Relaxed structures: Fddd TiSi2(001) on Immm Sr2PdO3(001)

3 cells of TiSi2(001) on 4 of Sr2PdO3(001), with [010] along [010]; the film is strained by −1.8% and −2.9% in the plane and +1.1% along its normal. The learned potential PET-MAD placed the film on the substrate, for up to three pairs of terminations. DFT then relaxed up to 6 Å on each side of the interface, with the rest of the substrate held and the rest of the film rigid, and the same atoms of each slab alone.

The interface (48 O, 16 Pd, 36 Si, 32 Sr and 18 Ti atoms), relaxed in r2SCAN+rVV10:
150
Lattice="0 7.9849 0 -7.0367 -3.9924 0 0 0 50.4" pbc="T T F"
O -5.276 -1.996 6.906
O -5.276 1.996 6.906
O -1.757 1.996 6.906
O -1.757 5.989 6.906
Sr -3.522 -0.002 7.045
Sr -0.003 -0.002 7.045
Sr -3.522 3.991 7.045
Sr -0.003 3.991 7.045
Pd -5.275 -1.998 8.945
O -5.284 -0.001 8.862
O -1.766 -0.001 8.862
Pd -5.275 1.994 8.945
Pd -1.757 1.994 8.945
O -5.284 3.991 8.862
O -1.766 3.991 8.862
Pd -1.757 5.987 8.945
Sr -3.521 -0.001 10.809
Sr -0.003 -0.001 10.809
Sr -3.521 3.992 10.809
Sr -0.003 3.992 10.809
O -5.276 -1.998 10.993
O -5.276 1.995 10.993
O -1.758 1.995 10.993
O -1.758 5.987 10.993
O -3.518 0 13.272
O 0 0 13.272
O -3.518 3.992 13.272
O 0 3.992 13.272
Sr -5.277 -1.996 13.442
Sr -5.277 1.996 13.442
Sr -1.759 1.996 13.442
Sr -1.759 5.989 13.442
O -3.518 -1.996 15.321
Pd -3.518 0 15.321
Pd 0 0 15.321
O -3.518 1.996 15.321
O 0 1.996 15.321
Pd -3.518 3.992 15.321
Pd 0 3.992 15.321
O 0 5.989 15.321
Sr -5.277 -1.996 17.201
Sr -5.277 1.996 17.201
Sr -1.759 1.996 17.201
Sr -1.759 5.989 17.201
O -3.518 0 17.37
O 0 0 17.37
O -3.518 3.992 17.37
O 0 3.992 17.37
O -5.277 -1.996 19.662
O -5.277 1.996 19.662
O -1.759 1.996 19.662
O -1.759 5.989 19.662
Sr -3.518 0 19.832
Sr 0 0 19.832
Sr -3.518 3.992 19.832
Sr 0 3.993 19.832
Pd -5.277 -1.996 21.711
O -5.277 0 21.711
O -1.759 0 21.711
Pd -5.277 1.996 21.711
Pd -1.759 1.996 21.711
O -5.277 3.992 21.711
O -1.759 3.992 21.711
Pd -1.759 5.989 21.711
Sr -3.518 0 23.59
Sr 0 0 23.59
Sr -3.518 3.992 23.59
Sr 0 3.992 23.59
O -5.277 -1.996 23.76
O -5.277 1.996 23.76
O -1.759 1.996 23.76
O -1.759 5.989 23.76
O -7.031 0.001 26.036
O -3.526 0.002 26.001
O -7.022 3.993 26.005
O -3.511 3.992 26.045
Sr -5.259 -1.999 26.23
Sr -5.259 2.002 26.234
Sr -1.81 1.978 26.256
Sr -1.808 6.007 26.254
Pd -7.005 3.994 28.043
Pd -6.981 0 28.081
Pd -3.611 0.003 28.2
O -0.084 1.998 28.217
Pd -3.577 3.992 28.205
O -0.075 5.989 28.219
O -3.545 -1.996 28.336
O -3.548 1.999 28.362
Sr -5.39 -2.098 30.047
O -0.006 0.002 30.039
Sr -5.399 2.044 30.062
Sr -1.721 1.969 30.062
Sr -1.729 6.097 30.05
O -0.001 3.988 30.77
O -4.148 3.933 31.019
O -2.841 0.076 31.092
Ti -7.023 -0.002 32.62
Ti -2.473 0.019 32.844
Ti -4.501 3.981 32.792
Si -6.913 -2.73 33.11
Si -0.087 6.715 33.103
Si -4.76 -1.347 33.204
Si -2.243 5.339 33.214
Si -4.833 1.292 33.258
Si -2.172 2.707 33.266
Si -1.171 0.705 35.229
Si -5.821 3.291 35.215
Si -3.512 -0.698 35.261
Si -5.911 0.65 35.291
Ti -3.5 1.993 35.306
Si -1.087 3.344 35.292
Si -3.494 4.682 35.257
Ti -5.849 -2.036 35.356
Ti -1.149 6.032 35.357
Ti -4.678 0.001 37.417
Si -2.322 1.297 37.433
Si -4.675 2.697 37.432
Ti -7.016 3.992 37.401
Ti -2.321 3.992 37.416
Si -7.021 -1.292 37.47
Si -2.344 -1.28 37.462
Si -7.013 1.293 37.468
Si -4.653 5.273 37.462
Si -5.838 -3.285 39.578
Si -5.852 -0.703 39.581
Si -3.493 0.708 39.578
Ti -5.845 1.997 39.587
Ti -1.153 1.997 39.587
Si -3.506 3.289 39.581
Si -1.147 4.7 39.578
Ti -3.499 5.99 39.587
Si -1.161 7.282 39.581
Si -7.001 -2.692 41.719
Si -4.69 -1.298 41.72
Ti -7.018 0.001 41.718
Ti -2.327 0.001 41.718
Si -4.656 1.3 41.719
Si -7.035 2.695 41.72
Si -2.344 2.695 41.72
Ti -4.673 3.994 41.718
Si -2.31 5.293 41.719
Si -3.557 -0.709 43.83
Si -5.794 0.709 43.834
Si -1.103 0.709 43.834
Si -5.902 3.283 43.83
Si -1.211 3.283 43.83
Si -3.449 4.701 43.834
Ti -5.848 -1.994 43.906
Ti -3.502 1.998 43.906
Ti -1.157 5.991 43.906

The strained slab of Fddd TiSi2(001) alone (36 Si and 18 Ti atoms), relaxed in r2SCAN+rVV10:
54
Lattice="0 7.9849 0 -7.0367 -3.9924 0 0 0 24" pbc="T T F"
Si -7.015 -2.711 6.613
Si -4.68 -1.298 6.615
Ti -7.021 -0.007 6.568
Ti -2.331 -0.007 6.569
Si -4.677 1.28 6.614
Si -7.024 2.696 6.613
Si -2.328 2.696 6.616
Ti -4.673 3.983 6.569
Si -2.328 5.274 6.616
Ti -5.848 -2.005 8.776
Si -3.506 -0.714 8.764
Si -5.845 0.697 8.764
Si -1.152 0.697 8.763
Ti -3.502 1.987 8.774
Si -5.852 3.278 8.763
Si -1.16 3.278 8.764
Si -3.498 4.69 8.764
Ti -1.157 5.981 8.775
Si -7.018 -1.298 10.921
Si -2.327 -1.298 10.92
Ti -4.675 -0.009 10.91
Si -7.023 1.28 10.92
Si -2.332 1.279 10.919
Si -4.672 2.694 10.92
Ti -7.021 3.983 10.91
Ti -2.329 3.983 10.91
Si -4.677 5.272 10.92
Si -5.841 -3.296 13.054
Si -5.854 -0.715 13.057
Si -3.495 0.696 13.054
Ti -5.847 1.986 13.062
Ti -1.156 1.986 13.062
Si -3.509 3.278 13.057
Si -1.15 4.689 13.054
Ti -3.501 5.978 13.062
Si -1.163 7.27 13.057
Si -7.004 -2.703 15.194
Si -4.692 -1.309 15.195
Ti -7.021 -0.01 15.193
Ti -2.33 -0.01 15.193
Si -4.658 1.289 15.194
Si -2.346 2.684 15.195
Ti -4.675 3.982 15.193
Si -2.313 5.282 15.194
Si -0.001 6.676 15.195
Si -3.559 -0.721 17.305
Si -5.797 0.697 17.309
Si -1.106 0.697 17.309
Si -5.905 3.272 17.305
Si -1.214 3.272 17.305
Si -3.451 4.69 17.309
Ti -5.85 -2.005 17.381
Ti -3.505 1.987 17.381
Ti -1.159 5.979 17.381
